Relaxed structures: P6322 CaTa4O11(11-20) on P63/mmc MoTe2(0001)

1 cell of CaTa4O11(11-20) on 12 of MoTe2(0001), with [1-100] along [1-210]; the film is strained by +0.1% and −1.0% in the plane and +0.8% along its normal. The learned potential PET-MAD placed the film on the substrate, for up to three pairs of terminations. DFT then relaxed up to 6 Å on each side of the interface, with the rest of the substrate held and the rest of the film rigid, and the same atoms of each slab alone.

The interface (12 Ca, 48 Mo, 132 O, 48 Ta and 96 Te atoms), relaxed in r2SCAN+rVV10:
336
Lattice="-5.3187 -9.2123 0 10.6375 -6.1415 0 0 0 60.48" pbc="T T F"
Te 1.768 -11.26 6.965
Te 5.314 -11.26 6.965
Te -3.551 -8.189 6.965
Te -0.005 -8.189 6.965
Te 3.541 -8.189 6.965
Te 7.087 -8.189 6.965
Te -1.778 -5.118 6.965
Te 1.768 -5.118 6.965
Te 5.314 -5.118 6.965
Te 8.86 -5.118 6.965
Te -0.005 -2.047 6.965
Te 3.541 -2.047 6.965
Mo 5.312 -13.306 8.754
Mo -0.007 -10.235 8.754
Mo 3.539 -10.235 8.754
Mo 7.085 -10.235 8.754
Mo -1.78 -7.164 8.754
Mo 1.766 -7.164 8.754
Mo 5.312 -7.164 8.754
Mo 8.858 -7.164 8.754
Mo -0.007 -4.094 8.754
Mo 3.539 -4.094 8.754
Mo 7.085 -4.094 8.754
Mo 1.766 -1.023 8.754
Te 1.767 -11.26 10.548
Te 5.313 -11.26 10.548
Te -3.552 -8.189 10.548
Te -0.006 -8.189 10.548
Te 3.54 -8.189 10.548
Te 7.086 -8.189 10.548
Te -1.779 -5.118 10.548
Te 1.767 -5.118 10.548
Te 5.313 -5.118 10.548
Te 8.859 -5.118 10.548
Te -0.006 -2.047 10.548
Te 3.54 -2.047 10.548
Te 5.319 -13.307 14.026
Te 0 -10.236 14.026
Te 3.546 -10.236 14.026
Te 7.092 -10.236 14.026
Te -1.773 -7.165 14.026
Te 1.773 -7.165 14.026
Te 5.319 -7.165 14.026
Te 8.865 -7.165 14.026
Te 0 -4.094 14.026
Te 3.546 -4.094 14.026
Te 7.092 -4.094 14.026
Te 1.773 -1.024 14.026
Mo 1.773 -11.26 15.821
Mo 5.319 -11.26 15.821
Mo -3.546 -8.189 15.821
Mo 0 -8.189 15.821
Mo 3.546 -8.189 15.821
Mo 7.092 -8.189 15.821
Mo -1.773 -5.118 15.821
Mo 1.773 -5.118 15.821
Mo 5.319 -5.118 15.821
Mo 8.865 -5.118 15.821
Mo 0 -2.047 15.821
Mo 3.546 -2.047 15.821
Te 5.319 -13.307 17.617
Te 0 -10.236 17.617
Te 3.546 -10.236 17.617
Te 7.092 -10.236 17.617
Te -1.773 -7.165 17.617
Te 1.773 -7.165 17.617
Te 5.319 -7.165 17.617
Te 8.865 -7.165 17.617
Te 0 -4.094 17.617
Te 3.546 -4.094 17.617
Te 7.092 -4.094 17.617
Te 1.773 -1.024 17.617
Te 1.773 -11.26 21.146
Te 5.319 -11.26 21.146
Te -3.546 -8.189 21.146
Te 0 -8.189 21.146
Te 3.546 -8.189 21.146
Te 7.092 -8.189 21.146
Te -1.773 -5.118 21.146
Te 1.773 -5.118 21.146
Te 5.319 -5.118 21.146
Te 8.865 -5.118 21.146
Te 0 -2.047 21.146
Te 3.546 -2.047 21.146
Mo 5.319 -13.307 22.941
Mo 0 -10.236 22.941
Mo 3.546 -10.236 22.941
Mo 7.092 -10.236 22.941
Mo -1.773 -7.165 22.941
Mo 1.773 -7.165 22.941
Mo 5.319 -7.165 22.941
Mo 8.865 -7.165 22.941
Mo 0 -4.094 22.941
Mo 3.546 -4.094 22.941
Mo 7.092 -4.094 22.941
Mo 1.773 -1.024 22.941
Te 1.773 -11.26 24.736
Te 5.319 -11.26 24.736
Te -3.546 -8.189 24.736
Te 0 -8.189 24.736
Te 3.546 -8.189 24.736
Te 7.092 -8.189 24.736
Te -1.773 -5.118 24.736
Te 1.773 -5.118 24.736
Te 5.319 -5.118 24.736
Te 8.865 -5.118 24.736
Te 0 -2.047 24.736
Te 3.546 -2.047 24.736
Te 1.781 -13.28 28.202
Te -0.002 -10.198 28.228
Te 3.556 -10.2 28.218
Te 7.067 -10.232 28.243
Te -1.795 -7.144 28.241
Te 1.75 -7.136 28.237
Te 5.303 -7.147 28.199
Te 8.838 -7.146 28.222
Te -0.037 -4.087 28.232
Te 3.525 -4.073 28.216
Te 5.311 -13.274 28.255
Te -3.564 -10.219 28.267
Mo 3.525 -14.309 30.022
Mo -1.745 -11.258 30.025
Mo 1.791 -11.229 29.993
Mo -0.022 -8.151 30.037
Mo 3.539 -8.153 30.014
Mo 7.056 -8.17 30.007
Mo -1.798 -5.109 30.043
Mo 1.747 -5.09 30.025
Mo 5.321 -5.097 29.98
Mo -0.061 -2.057 30.028
Mo 5.288 -11.219 30.055
Mo -3.551 -8.145 30.05
Te 1.756 -1.043 31.731
Te 1.752 -13.273 31.803
Te 5.288 -13.277 31.827
Te 0.049 -10.215 31.79
Te 3.518 -10.175 31.834
Te 7.061 -10.2 31.846
Te 1.774 -7.136 31.829
Te 5.31 -7.118 31.801
Te 8.794 -7.143 31.799
Te -0.031 -4.093 31.834
Te 3.562 -4.107 31.794
Te -1.783 -7.139 31.861
O -1.582 -10.927 34.318
O -0.185 -1.798 34.332
O 4.649 -11.032 34.42
O 4.471 -8.118 34.39
Ta 1.782 -1.72 34.65
O -3.547 -9.102 35.104
O 1.768 -3.56 35.092
O 2.973 -12.898 35.171
O 5.871 -5.931 35.158
Ca 5.294 -13.714 35.271
Ca 3.608 -5 35.313
O 1.743 -10.379 35.441
Ta -0.028 -10.974 35.451
O 7.216 -8.448 35.544
Ta 8.96 -7.801 35.523
O 8.835 -5.999 35.833
O 5.407 -3.56 35.792
Ta 3.681 -11.062 35.892
Ta 5.263 -7.775 35.918
O -1.587 -7.709 35.931
O -0.181 -4.967 35.934
Ta 7.096 -4.806 36.189
O 4.447 -9.435 36.693
O 3.772 -6.745 36.688
O 1.802 -1.735 36.658
O 5.051 -12.129 36.79
O -0.75 -10.239 36.947
Ta -0.88 -6.343 37.047
O -0.94 -2.402 37.012
Ta -2.64 -9.081 37.09
Ta 0.888 -3.601 37.084
O -4.146 -8.024 37.338
O 2.406 -4.659 37.324
O 2.008 -12.781 37.6
O 0.918 -7.021 37.551
O 6.846 -6.099 37.573
O -2.678 -5.675 37.57
O 3.147 -10.736 38.194
O 5.719 -8.125 38.187
O -1.412 -8.032 38.256
Ta 2.683 -6.408 38.321
O -0.334 -4.661 38.254
Ta 6.199 -12.442 38.363
Ca 7.967 -9.498 38.429
Ca 0.921 -9.353 38.444
O 2.875 -8.216 38.933
O 6.011 -10.629 38.957
O -2.873 -9.771 38.977
O 1.14 -2.919 38.968
Ta 4.435 -9.432 39.055
O 4.55 -13.035 39.248
O 4.335 -5.829 39.203
Ta 2.713 -12.325 39.382
Ta 6.171 -6.534 39.373
O 1.118 -11.284 39.801
O 7.757 -7.584 39.796
O 7.101 -4.829 39.818
O -3.563 -7.105 39.892
O 1.807 -5.603 39.856
O -0.878 -6.358 39.965
Ta -1.839 -8.025 40.221
Ta 0.075 -4.699 40.222
O -0.368 -9.303 40.345
O -1.395 -3.423 40.347
Ta 1.778 -1.756 40.452
O 3.802 -10.593 40.584
O 5.069 -8.277 40.588
O 3.578 -2.464 40.767
O -0.024 -1.049 40.762
Ca 5.326 -14.033 41.359
O 3.025 -12.719 41.361
Ta 0.006 -10.964 41.364
O -3.021 -9.224 41.358
Ta 8.869 -7.9 41.365
O 5.849 -6.148 41.359
Ca 3.549 -4.835 41.359
O 1.257 -3.499 41.359
O 8.625 -6.027 41.954
O 5.568 -3.628 41.955
O -1.54 -7.511 42.132
O -0.222 -5.218 42.13
Ta 7.095 -4.826 42.261
O 1.634 -10.461 42.37
O 7.242 -8.405 42.372
Ta 3.481 -11.095 42.493
Ta 5.395 -7.771 42.494
O 5.078 -12.149 42.9
O 4.44 -9.434 42.877
O 3.795 -6.721 42.899
O -0.857 -10.167 42.956
O -0.905 -2.558 42.956
O 1.777 -1.755 42.969
Ta -2.584 -9.305 43.349
Ta 0.821 -3.419 43.349
O -4.054 -8.029 43.474
O 2.291 -4.697 43.472
Ta -0.881 -6.362 43.579
O 2.41 -12.884 43.716
O 6.462 -5.987 43.711
O 0.919 -7.07 43.894
O -2.684 -5.655 43.889
Ta 6.209 -12.506 44.492
O 3.189 -10.754 44.486
Ca 0.889 -9.441 44.486
Ca 7.985 -9.427 44.487
O -1.402 -8.106 44.486
O 5.685 -8.113 44.488
Ta 2.666 -6.358 44.491
O -0.362 -4.618 44.485
O 5.966 -10.633 45.081
O 2.909 -8.234 45.083
O -2.881 -9.825 45.257
O 1.119 -2.905 45.259
Ta 4.436 -9.433 45.388
O 4.583 -13.012 45.499
O 4.293 -5.855 45.498
Ta 2.735 -12.377 45.621
Ta 6.14 -6.489 45.62
O 1.135 -11.327 46.026
O 7.738 -7.543 46.027
O 7.099 -4.828 46.004
O -3.564 -7.165 46.084
O -0.882 -6.361 46.096
O 1.802 -5.561 46.084
Ta -1.839 -8.025 46.476
Ta 0.075 -4.699 46.476
O -0.368 -9.303 46.599
O -1.395 -3.423 46.602
Ta 1.778 -1.756 46.706
O 3.802 -10.593 46.839
O 5.069 -8.277 46.843
O 3.578 -2.464 47.021
O -0.024 -1.049 47.016
Ca 5.386 -14.069 47.649
O 3.089 -12.758 47.597
Ta -0.01 -10.947 47.638
Ta 8.878 -7.914 47.635
O 5.776 -6.115 47.596
Ca 3.495 -4.805 47.648
O 1.276 -3.495 47.635
O -3.034 -9.238 47.658
O 8.619 -6.016 48.146
O 5.57 -3.641 48.14
O -1.594 -7.414 48.367
O -0.129 -5.221 48.442
Ta 7.089 -4.83 48.416
O 1.656 -10.488 48.546
O 7.224 -8.387 48.544
Ta 3.414 -11.159 48.71
Ta 5.459 -7.722 48.711
O 4.459 -9.459 49.135
O -0.944 -10.307 49.186
O -0.828 -2.431 49.18
O 5.024 -12.137 49.346
O 3.83 -6.804 49.342
O 1.765 -1.815 49.389
Ta -2.575 -9.45 49.713
Ta 0.722 -3.436 49.657
O 2.308 -12.854 49.886
O -4.137 -8.121 49.889
Ta -0.91 -6.382 49.855
O 6.538 -6.029 49.879
O 2.371 -4.681 49.862
O 0.997 -6.948 50.286
O -2.811 -5.827 50.279
O -1.15 -8.243 50.63
O 3.094 -10.745 50.697
O 5.791 -8.15 50.698
O -0.716 -4.515 50.656
Ta 6.171 -12.681 50.913
Ta 2.672 -6.246 50.902
Ta 4.446 -9.451 51.135
O -2.756 -9.671 51.62
O 0.974 -3.165 51.564
Ta 2.673 -12.505 51.794
O 5.73 -10.625 51.844
O 3.149 -8.283 51.835
Ta 6.176 -6.387 51.793
O 4.399 -5.949 51.939
O 4.45 -12.952 51.955
O -0.901 -6.388 52.112
Ca 7.77 -9.572 52.218
Ca 1.109 -9.311 52.217
Ta -1.921 -8.097 52.422
O 7.077 -4.835 52.382
Ta 0.134 -4.687 52.423
O -3.595 -7.136 52.561
O 1.804 -5.664 52.556
O 1.983 -11.243 52.908
O 6.869 -7.644 52.913
O -0.698 -8.826 53.525
O -1.065 -3.936 53.536

The strained slab of P6322 CaTa4O11(11-20) alone (12 Ca, 132 O and 48 Ta atoms), relaxed in r2SCAN+rVV10:
192
Lattice="-5.3187 -9.2123 0 10.6375 -6.1415 0 0 0 33.6" pbc="T T F"
O -1.623 -11.022 7.114
O -0.158 -1.685 7.116
O 4.723 -11.495 7.17
O 4.133 -7.348 7.173
Ta 1.769 -1.747 7.622
O -3.488 -9.12 8.026
O 1.708 -3.586 8.026
O 2.914 -12.984 8.118
O 5.945 -5.863 8.12
Ca 5.334 -13.723 8.156
O 1.692 -10.54 8.193
O 7.165 -8.307 8.199
Ca 3.522 -5.124 8.156
Ta -0.085 -11.052 8.325
Ta 8.942 -7.795 8.328
Ta 3.734 -11.165 8.594
Ta 5.123 -7.679 8.597
O 8.857 -6.034 8.796
O 5.32 -3.6 8.794
O 4.428 -9.422 8.922
O -1.622 -7.675 8.906
O -0.159 -5.027 8.907
Ta 7.089 -4.816 9.198
O 1.769 -1.746 9.578
O 5.042 -12.112 9.689
O 3.814 -6.733 9.692
O -0.772 -10.2 9.79
O -1.008 -2.502 9.795
Ta -2.64 -9.072 10.034
Ta -0.891 -6.351 10.04
Ta 0.859 -3.631 10.036
O -4.156 -8.023 10.258
O 2.375 -4.681 10.259
O 0.916 -7.033 10.534
O -2.698 -5.67 10.533
O 1.934 -12.724 10.588
O 6.925 -6.119 10.59
O 3.252 -10.661 11.076
O 5.605 -8.181 11.078
O -1.41 -8.056 11.219
O -0.372 -4.648 11.22
Ta 6.173 -12.43 11.287
Ta 2.683 -6.413 11.29
Ca 7.964 -9.503 11.374
Ca 0.893 -9.341 11.371
O 6.006 -10.632 11.92
O -2.891 -9.79 11.919
O 2.849 -8.212 11.922
O 1.109 -2.916 11.921
Ta 4.428 -9.422 12.087
O 4.526 -13.021 12.179
O 4.33 -5.822 12.179
Ta 2.697 -12.303 12.312
Ta 6.159 -6.541 12.311
O 1.143 -11.23 12.766
O 7.713 -7.614 12.767
O -3.579 -7.12 12.809
O 1.798 -5.582 12.811
O 7.088 -4.815 12.791
O -0.891 -6.35 12.917
Ta -1.847 -8.012 13.184
Ta 0.067 -4.686 13.185
O -0.377 -9.29 13.308
O -1.403 -3.41 13.31
Ta 1.769 -1.743 13.415
O 3.794 -10.581 13.547
O 5.061 -8.264 13.551
O 3.57 -2.451 13.729
O -0.033 -1.036 13.724
Ca 5.317 -14.02 14.322
O 3.017 -12.706 14.324
Ta -0.002 -10.951 14.326
O -3.03 -9.211 14.32
Ta 8.86 -7.887 14.327
O 5.84 -6.135 14.321
Ca 3.54 -4.822 14.322
O 1.249 -3.487 14.322
O 8.617 -6.014 14.917
O 5.56 -3.615 14.918
O -1.548 -7.498 15.094
O -0.23 -5.205 15.092
Ta 7.087 -4.814 15.223
O 1.625 -10.448 15.333
O 7.234 -8.393 15.335
Ta 3.472 -11.082 15.456
Ta 5.386 -7.758 15.457
O 4.431 -9.421 15.839
O 5.07 -12.136 15.862
O -0.866 -10.154 15.919
O 3.786 -6.708 15.861
O -0.913 -2.546 15.919
O 1.769 -1.742 15.932
Ta -2.593 -9.292 16.312
Ta 0.812 -3.406 16.311
O -4.063 -8.017 16.437
O 2.283 -4.684 16.435
Ta -0.89 -6.349 16.542
O 2.401 -12.871 16.678
O 6.453 -5.974 16.674
O 0.91 -7.057 16.857
O -2.692 -5.643 16.852
O 3.181 -10.741 17.449
Ca 0.881 -9.428 17.449
Ca 7.977 -9.414 17.45
O -1.411 -8.093 17.449
O -0.37 -4.605 17.448
Ta 6.201 -12.493 17.455
O 5.676 -8.1 17.451
Ta 2.657 -6.345 17.454
O 5.957 -10.62 18.044
O 2.901 -8.221 18.045
O -2.889 -9.812 18.22
O 1.111 -2.892 18.222
Ta 4.427 -9.42 18.351
O 4.574 -12.999 18.462
O 4.285 -5.842 18.46
Ta 2.727 -12.364 18.584
Ta 6.132 -6.476 18.583
O 1.127 -11.314 18.989
O 7.729 -7.53 18.99
O -3.572 -7.152 19.046
O 1.794 -5.548 19.046
O 7.09 -4.815 18.967
O -0.891 -6.348 19.059
Ta -1.847 -8.012 19.439
Ta 0.067 -4.686 19.439
O -0.377 -9.29 19.562
O -1.403 -3.41 19.564
Ta 1.769 -1.743 19.669
O 3.794 -10.581 19.801
O 5.061 -8.264 19.806
O 3.57 -2.451 19.984
O -0.033 -1.036 19.979
Ca 5.377 -14.056 20.612
O 3.08 -12.745 20.559
Ta -0.019 -10.934 20.601
O -3.042 -9.225 20.62
Ta 8.869 -7.901 20.598
O 5.767 -6.102 20.558
Ca 3.486 -4.792 20.611
O 1.268 -3.483 20.597
O 8.611 -6.003 21.109
O 5.561 -3.628 21.103
O -1.602 -7.401 21.33
O -0.138 -5.208 21.405
Ta 7.08 -4.817 21.379
O 1.647 -10.475 21.509
O 7.216 -8.374 21.507
Ta 3.406 -11.146 21.673
Ta 5.45 -7.709 21.674
O -0.953 -10.294 22.149
O 4.45 -9.446 22.098
O -0.837 -2.418 22.143
O 5.015 -12.124 22.308
O 3.822 -6.792 22.305
O 1.756 -1.802 22.352
Ta 0.713 -3.423 22.62
Ta -2.584 -9.437 22.676
O 2.299 -12.841 22.849
Ta -0.919 -6.369 22.818
O 6.529 -6.016 22.841
O 2.363 -4.668 22.824
O -4.146 -8.108 22.852
O 0.989 -6.935 23.248
O -2.82 -5.814 23.242
O -1.159 -8.23 23.593
O -0.724 -4.502 23.619
O 3.086 -10.733 23.66
O 5.782 -8.137 23.661
Ta 6.162 -12.668 23.875
Ta 2.663 -6.233 23.865
Ta 4.437 -9.438 24.097
O 0.965 -3.152 24.527
O -2.764 -9.658 24.583
Ta 2.665 -12.492 24.757
O 5.722 -10.612 24.807
O 3.14 -8.27 24.798
Ta 6.168 -6.374 24.755
O 4.441 -12.939 24.918
O 4.39 -5.937 24.902
O -0.91 -6.375 25.075
Ca 7.761 -9.559 25.181
Ca 1.1 -9.298 25.18
O 7.068 -4.822 25.345
Ta -1.929 -8.084 25.385
Ta 0.126 -4.674 25.386
O -3.603 -7.123 25.523
O 1.796 -5.651 25.519
O 1.975 -11.23 25.871
O 6.861 -7.631 25.876
O -0.706 -8.813 26.488
O -1.074 -3.924 26.499

The interface (12 Ca, 48 Mo, 132 O, 48 Ta and 96 Te atoms), relaxed in r2SCAN+rVV10:
336
Lattice="-5.3187 -9.2123 0 10.6375 -6.1415 0 0 0 60.48" pbc="T T F"
Te 1.768 -11.26 7.131
Te 5.314 -11.26 7.131
Te -3.551 -8.189 7.131
Te -0.005 -8.189 7.131
Te 3.541 -8.189 7.131
Te 7.087 -8.189 7.131
Te -1.778 -5.118 7.131
Te 1.768 -5.118 7.131
Te 5.314 -5.118 7.131
Te 8.86 -5.118 7.131
Te -0.005 -2.047 7.131
Te 3.541 -2.047 7.131
Mo 5.312 -13.306 8.92
Mo -0.007 -10.235 8.92
Mo 3.539 -10.235 8.92
Mo 7.085 -10.235 8.92
Mo -1.78 -7.164 8.92
Mo 1.766 -7.164 8.92
Mo 5.312 -7.164 8.92
Mo 8.858 -7.164 8.92
Mo -0.007 -4.094 8.92
Mo 3.539 -4.094 8.92
Mo 7.085 -4.094 8.92
Mo 1.766 -1.023 8.92
Te 1.767 -11.26 10.714
Te 5.313 -11.26 10.714
Te -3.552 -8.189 10.714
Te -0.006 -8.189 10.714
Te 3.54 -8.189 10.714
Te 7.086 -8.189 10.714
Te -1.779 -5.118 10.714
Te 1.767 -5.118 10.714
Te 5.313 -5.118 10.714
Te 8.859 -5.118 10.714
Te -0.006 -2.047 10.714
Te 3.54 -2.047 10.714
Te 5.319 -13.307 14.192
Te 0 -10.236 14.192
Te 3.546 -10.236 14.192
Te 7.092 -10.236 14.192
Te -1.773 -7.165 14.192
Te 1.773 -7.165 14.192
Te 5.319 -7.165 14.192
Te 8.865 -7.165 14.192
Te 0 -4.094 14.192
Te 3.546 -4.094 14.192
Te 7.092 -4.094 14.192
Te 1.773 -1.024 14.192
Mo 1.773 -11.26 15.987
Mo 5.319 -11.26 15.987
Mo -3.546 -8.189 15.987
Mo 0 -8.189 15.987
Mo 3.546 -8.189 15.987
Mo 7.092 -8.189 15.987
Mo -1.773 -5.118 15.987
Mo 1.773 -5.118 15.987
Mo 5.319 -5.118 15.987
Mo 8.865 -5.118 15.987
Mo 0 -2.047 15.987
Mo 3.546 -2.047 15.987
Te 5.319 -13.307 17.783
Te 0 -10.236 17.783
Te 3.546 -10.236 17.783
Te 7.092 -10.236 17.783
Te -1.773 -7.165 17.783
Te 1.773 -7.165 17.783
Te 5.319 -7.165 17.783
Te 8.865 -7.165 17.783
Te 0 -4.094 17.783
Te 3.546 -4.094 17.783
Te 7.092 -4.094 17.783
Te 1.773 -1.024 17.783
Te 1.773 -11.26 21.312
Te 5.319 -11.26 21.312
Te -3.546 -8.189 21.312
Te 0 -8.189 21.312
Te 3.546 -8.189 21.312
Te 7.092 -8.189 21.312
Te -1.773 -5.118 21.312
Te 1.773 -5.118 21.312
Te 5.319 -5.118 21.312
Te 8.865 -5.118 21.312
Te 0 -2.047 21.312
Te 3.546 -2.047 21.312
Mo 5.319 -13.307 23.107
Mo 0 -10.236 23.107
Mo 3.546 -10.236 23.107
Mo 7.092 -10.236 23.107
Mo -1.773 -7.165 23.107
Mo 1.773 -7.165 23.107
Mo 5.319 -7.165 23.107
Mo 8.865 -7.165 23.107
Mo 0 -4.094 23.107
Mo 3.546 -4.094 23.107
Mo 7.092 -4.094 23.107
Mo 1.773 -1.024 23.107
Te 1.773 -11.26 24.902
Te 5.319 -11.26 24.902
Te -3.546 -8.189 24.902
Te 0 -8.189 24.902
Te 3.546 -8.189 24.902
Te 7.092 -8.189 24.902
Te -1.773 -5.118 24.902
Te 1.773 -5.118 24.902
Te 5.319 -5.118 24.902
Te 8.865 -5.118 24.902
Te 0 -2.047 24.902
Te 3.546 -2.047 24.902
Te 1.783 -13.291 28.392
Te 5.329 -13.3 28.436
Te -3.537 -10.231 28.388
Te 0.018 -10.229 28.41
Te 3.546 -10.24 28.402
Te 7.091 -10.226 28.44
Te -1.752 -7.151 28.387
Te 1.785 -7.168 28.4
Te 5.319 -7.165 28.377
Te 8.869 -7.151 28.381
Te -0.001 -4.085 28.394
Te 3.543 -4.083 28.372
Mo -1.772 -11.254 30.18
Mo 1.789 -11.258 30.214
Mo 5.282 -11.236 30.225
Mo -3.484 -8.2 30.192
Mo -0.001 -8.171 30.193
Mo 3.565 -8.198 30.192
Mo 7.099 -8.127 30.189
Mo -1.738 -5.128 30.21
Mo 1.777 -5.108 30.175
Mo 5.319 -5.115 30.156
Mo 8.839 -5.135 30.198
Mo -0.002 -2.031 30.183
Te 5.349 -13.349 31.914
Te 7.102 -10.188 31.915
Te 3.556 -4.097 31.941
Te -0.002 -10.218 31.983
Te 3.528 -10.213 32.032
Te -1.745 -7.162 32.024
Te 1.789 -7.161 31.978
Te 8.876 -7.158 32.011
Te 5.315 -7.129 31.989
Te 0.033 -4.078 31.992
Te 7.061 -4.109 31.992
Te 1.786 -1.035 31.992
O 3.533 -12.585 34.408
O -1.753 -4.818 34.51
Ta 5.083 -13.37 34.898
O 0.677 -11.899 34.862
Ta 7.333 -10.147 34.898
O 1.077 -5.409 34.891
O 6.196 -11.721 34.951
O 5.591 -9.012 34.997
O -3.769 -8.262 35.005
O 3.52 -4.021 35.119
O -2.054 -10.272 35.506
O 3.858 -6.99 35.49
Ta -0.887 -11.711 35.734
O 8.179 -8.513 35.722
Ta 2.654 -5.572 35.73
O 2.616 -9.288 35.822
O -0.816 -7.985 35.867
O 9.655 -5.675 35.851
Ca 2.594 -11.688 36.32
Ta 0.899 -8.661 36.346
Ca -0.802 -5.602 36.444
Ta -2.736 -8.638 36.493
Ta 4.554 -8.6 36.467
O 4.846 -12.817 36.788
O 7.492 -10.498 36.834
O 0.389 -10.429 36.814
O 1.429 -6.904 36.817
O 4.701 -10.401 37.236
O -2.941 -6.821 37.234
O -4.253 -9.185 37.615
Ta 8.019 -8.629 37.604
O 6.115 -8.058 37.554
O 2.809 -5.123 37.613
O 4.265 -2.952 37.622
Ta 6.189 -11.675 37.709
Ta 4.547 -14.57 37.779
O 8.911 -7.042 37.983
O 2.867 -13.656 38.247
O -1.734 -9.462 38.205
O 3.55 -7.814 38.208
O -1.099 -3.625 38.203
O 0.911 -8.676 38.332
Ta -0.157 -10.378 38.777
Ta 1.927 -6.96 38.779
O 0.388 -5.723 38.838
O 1.362 -11.615 38.864
O 5.571 -12.996 39.057
Ta 3.532 -4.057 39.1
O 6.66 -10.643 39.197
O 5.331 -4.784 39.303
O 1.726 -3.352 39.321
Ta 1.782 -13.266 39.824
Ca -3.609 -10.159 39.801
O 7.644 -8.467 39.776
Ca 5.388 -7.212 39.785
O 10.085 -5.847 39.824
Ta -0.058 -4.075 39.818
O -1.343 -11.499 39.899
O 3.075 -5.828 39.903
O 7.318 -5.943 40.458
O -0.263 -2.201 40.457
O 0.21 -9.826 40.634
O 1.528 -7.534 40.632
Ta 8.845 -7.142 40.763
O 3.383 -12.777 40.873
O -1.646 -4.579 40.874
Ta 5.231 -13.411 40.996
Ta 7.144 -10.086 40.996
O 6.189 -11.749 41.379
O 5.544 -9.036 41.401
O -3.809 -8.323 41.402
O 0.892 -12.482 41.459
O 0.845 -4.874 41.459
O 3.527 -4.071 41.471
Ta -0.835 -11.621 41.852
Ta 2.57 -5.734 41.851
O -2.305 -10.345 41.977
O 4.041 -7.012 41.975
Ta 0.868 -8.678 42.082
O 8.211 -8.303 42.214
O 9.478 -5.987 42.218
O 2.668 -9.385 42.397
O -0.934 -7.971 42.391
O 4.939 -13.07 42.988
Ca 2.639 -11.756 42.989
O 0.347 -10.421 42.989
O 7.434 -10.428 42.991
Ta -2.679 -8.68 42.994
Ta 4.415 -8.673 42.994
O 1.388 -6.933 42.988
Ca -0.903 -5.601 42.989
O 4.658 -10.549 43.585
O -2.922 -6.807 43.584
O 2.869 -5.22 43.761
O 4.187 -2.928 43.76
Ta 6.185 -11.748 43.891
O -4.305 -9.185 44.002
O 6.043 -8.171 44
Ta 4.485 -14.692 44.124
Ta 7.89 -8.804 44.123
O 2.885 -13.642 44.529
O 8.848 -7.143 44.506
O -1.15 -3.717 44.53
O -1.815 -9.48 44.586
O 0.868 -8.677 44.599
O 3.552 -7.876 44.586
Ta -0.089 -10.341 44.979
Ta 1.825 -7.015 44.979
O 1.381 -11.618 45.102
O 0.355 -5.739 45.104
Ta 3.527 -4.071 45.209
O 5.552 -12.909 45.341
O 6.819 -10.593 45.345
O 5.328 -4.779 45.524
O 1.725 -3.365 45.519
O 4.775 -15.034 46.118
Ta 1.756 -13.279 46.121
O -1.272 -11.539 46.115
Ca -3.562 -10.207 46.117
O 7.598 -8.463 46.116
Ca 5.298 -7.15 46.116
O 3.007 -5.815 46.116
Ta -0.019 -4.074 46.122
O 7.318 -5.943 46.712
O -0.263 -2.201 46.711
O 0.21 -9.826 46.889
O 1.528 -7.534 46.887
Ta 8.845 -7.142 47.018
O 3.383 -12.777 47.127
O -1.646 -4.579 47.129
Ta 5.231 -13.411 47.25
Ta 7.144 -10.086 47.251
O 6.189 -11.749 47.634
O 0.952 -12.448 47.668
O 5.544 -9.036 47.656
O -3.809 -8.323 47.657
O 0.785 -4.908 47.667
O 3.527 -4.071 47.726
Ta -0.757 -11.634 48.126
Ta 2.493 -5.722 48.124
O -2.293 -10.397 48.28
O 4.025 -6.962 48.271
Ta 0.867 -8.677 48.4
O 2.685 -9.448 48.522
O 8.154 -8.288 48.512
O -0.955 -7.91 48.524
O 9.529 -6.01 48.52
Ca 2.702 -11.72 49.067
Ca -0.966 -5.641 49.065
O 4.928 -13.067 49.219
O 7.44 -10.437 49.221
Ta -2.59 -8.673 49.176
Ta 4.324 -8.69 49.166
O 0.339 -10.404 49.306
O 1.394 -6.948 49.307
O 2.412 -4.752 49.846
O 4.686 -10.532 49.862
O -2.956 -6.828 49.868
O 4.639 -3.384 49.851
O -4.261 -9.305 50.176
O 5.989 -8.051 50.173
Ta 6.182 -11.754 50.327
Ta 4.718 -14.644 50.399
Ta 7.642 -8.86 50.397
O 2.786 -13.63 50.635
O -1.059 -3.745 50.641
O -1.764 -9.409 50.789
O 3.494 -7.937 50.771
O 8.844 -7.152 50.851
O 0.87 -8.679 50.984
Ta 3.523 -4.07 51.214
O 5.422 -13.048 51.503
O 6.941 -10.45 51.5
Ta -0.164 -10.152 51.732
Ta 1.906 -7.214 51.733
O 5.469 -4.964 51.803
O 1.572 -3.19 51.806
O 1.381 -11.581 52.13
O 0.349 -5.79 52.137
Ta 7.081 -4.187 52.125
Ta -0.035 -3.973 52.132
Ca -3.321 -10.119 52.191
Ca 5.03 -7.25 52.207
O 3.169 -5.675 52.202
O 3.868 -2.46 52.204
O 7.233 -8.072 52.421
O 10.431 -6.208 52.419
Ta 8.836 -7.149 52.805
O -0.571 -9.411 53.247
O 2.382 -7.956 53.236
O 7.899 -5.48 53.355
O -0.861 -2.669 53.351
